Relaxed surfaces of MgZnIrInTeO8 (P21)

Miller indices refer to the conventional cell with roughly a = 9.6 Å, b = 6.1 Å, c = 5.3 Å, beta = 99.2°. A slab's termination, or an adsorbate's site, needn't be the most stable one. Unless it was free, the lattice is the bulk crystal's, which may come from another functional.

A (100) slab with OH added as an adsorbate (1 H, 2 In, 2 Ir, 2 Mg, 17 O, 2 Te and 2 Zn atoms, net moment 1 μB), relaxed in r2SCAN with the first 14 atoms held:
28
Lattice="5.376 0 0 0 6.1565 0 0 0 22.8507" pbc="T T F"
Zn 3.733 0.051 6.631
O 4.612 1.681 6.735
O 4.726 4.54 6.704
O 1.814 5.989 6.709
O 1.939 3.191 6.818
Ir 3.701 3.125 7.806
Te 0.993 4.621 7.804
In 1.023 1.505 7.856
O 0.07 3.204 8.834
O 2.64 4.55 8.94
O 0.163 5.976 8.879
O 2.833 1.655 8.984
Mg 3.756 6.145 9.847
Mg 3.036 3.067 10.504
O 3.982 4.776 11.344
O 4.139 1.378 11.436
O 1.221 2.84 11.405
O 1.387 0.062 11.534
In 0.411 4.517 12.49
Te 0.455 1.515 12.563
Ir 3.11 6.152 12.585
O 4.9 0.06 13.537
O 2.305 4.665 13.508
O 2.148 1.418 13.58
O 5.021 2.877 13.597
Zn 3.119 3.196 14.518
O 3.454 2.756 16.22
H 2.772 3.036 16.837

A (100) slab (2 In, 2 Ir, 2 Mg, 16 O, 2 Te and 2 Zn atoms), relaxed in r2SCAN with the first 14 atoms held:
26
Lattice="5.376 0 0 0 6.1565 0 0 0 22.8507" pbc="T T F"
Zn 3.733 0.051 6.631
O 4.612 1.681 6.735
O 4.726 4.54 6.704
O 1.814 5.989 6.709
O 1.939 3.191 6.818
Ir 3.701 3.125 7.806
Te 0.993 4.621 7.804
In 1.023 1.505 7.856
O 0.07 3.204 8.834
O 2.64 4.55 8.94
O 0.163 5.976 8.879
O 2.833 1.655 8.984
Mg 3.756 6.145 9.847
Mg 3.036 3.067 10.504
O 4.153 1.47 11.409
O 3.959 4.733 11.365
O 1.348 0.124 11.515
O 1.255 2.897 11.47
Ir 3.091 0.045 12.544
Te 0.423 1.54 12.546
In 0.394 4.581 12.493
O 4.854 0.111 13.532
O 2.066 1.461 13.646
O 4.978 2.91 13.638
O 2.18 4.758 13.615
Zn 3.058 3.127 13.717

A (100) slab (2 In, 2 Ir, 2 Mg, 16 O, 2 Te and 2 Zn atoms), relaxed in HSE06+D4 with the first 14 atoms held:
26
Lattice="5.376 0 0 0 6.1565 0 0 0 22.8507" pbc="T T F"
Zn 3.733 0.051 6.631
O 4.612 1.681 6.735
O 4.726 4.54 6.704
O 1.814 5.989 6.709
O 1.939 3.191 6.818
Ir 3.701 3.125 7.806
Te 0.993 4.621 7.804
In 1.023 1.505 7.856
O 0.07 3.204 8.834
O 2.64 4.55 8.94
O 0.163 5.976 8.879
O 2.833 1.655 8.984
Mg 3.756 6.145 9.847
Mg 3.036 3.067 10.504
O 3.96 4.737 11.346
O 4.166 1.471 11.385
O 1.243 2.882 11.439
O 1.338 0.133 11.489
In 0.397 4.577 12.44
Ir 3.09 0.047 12.502
Te 0.422 1.532 12.498
O 4.868 0.118 13.469
O 2.183 4.748 13.542
O 2.049 1.464 13.585
O 4.983 2.897 13.575
Zn 3.06 3.12 13.691

A (100) slab with OH added as an adsorbate (1 H, 2 In, 2 Ir, 2 Mg, 17 O, 2 Te and 2 Zn atoms, net moment 1 μB), relaxed in HSE06+D4 with the first 14 atoms held:
28
Lattice="5.376 0 0 0 6.1565 0 0 0 22.8507" pbc="T T F"
Zn 3.733 0.051 6.631
O 4.612 1.681 6.735
O 4.726 4.54 6.704
O 1.814 5.989 6.709
O 1.939 3.191 6.818
Ir 3.701 3.125 7.806
Te 0.993 4.621 7.804
In 1.023 1.505 7.856
O 0.07 3.204 8.834
O 2.64 4.55 8.94
O 0.163 5.976 8.879
O 2.833 1.655 8.984
Mg 3.756 6.145 9.847
Mg 3.036 3.067 10.504
O 3.977 4.783 11.329
O 4.148 1.371 11.411
O 1.214 2.825 11.376
O 1.377 0.065 11.512
In 0.412 4.509 12.443
Te 0.452 1.505 12.518
Ir 3.103 6.154 12.547
O 4.902 0.064 13.474
O 2.13 1.417 13.518
O 5.027 2.867 13.53
O 2.299 4.682 13.452
Zn 3.113 3.206 14.487
O 3.466 2.775 16.185
H 2.818 3.079 16.82
